Relaxed structures: F-43m GaP(110) on Cmm2 V2MoO8(010)

2 cells of GaP(110) on 3 of V2MoO8(010), with [1-10] along [001]; the film is strained by +4.1% and +0.9% in the plane and −0.8% along its normal. The learned potential PET-MAD placed the film on the substrate, for up to three pairs of terminations. DFT then relaxed up to 6 Å on each side of the interface, with the rest of the substrate held and the rest of the film rigid, and the same atoms of each slab alone.

The strained slab of F-43m GaP(110) alone (20 Ga and 20 P atoms), relaxed in r2SCAN+rVV10:
40
Lattice="0 3.9991 0 -10.9626 0 0 0 0 30.72" pbc="T T F"
P -10.654 3.206 6.614
P -5.171 3.206 6.613
Ga -9.545 1.208 7.188
Ga -4.063 1.208 7.188
Ga -6.427 3.21 8.631
Ga -0.945 3.21 8.632
P -7.761 1.21 8.695
P -2.28 1.21 8.695
Ga -9.178 1.212 10.616
Ga -3.696 1.212 10.616
P -10.527 3.211 10.587
P -5.045 3.211 10.585
P -7.765 1.211 12.502
P -2.283 1.211 12.502
Ga -6.425 3.21 12.502
Ga -0.944 3.21 12.502
Ga -9.166 1.211 14.408
Ga -3.685 1.211 14.408
P -10.505 3.211 14.408
P -5.024 3.211 14.408
P -7.765 1.211 16.314
P -2.283 1.211 16.314
Ga -6.425 3.21 16.314
Ga -0.944 3.21 16.314
Ga -9.166 1.211 18.22
Ga -3.685 1.211 18.22
P -10.505 3.211 18.221
P -5.024 3.211 18.221
P -7.787 1.212 20.136
P -2.305 1.212 20.136
Ga -6.438 3.211 20.106
Ga -0.956 3.211 20.106
P -10.503 3.209 22.027
P -5.021 3.209 22.027
Ga -9.168 1.21 22.09
Ga -3.686 1.21 22.09
Ga -6.805 3.208 23.534
Ga -1.323 3.208 23.534
P -7.914 1.207 24.107
P -2.432 1.207 24.107
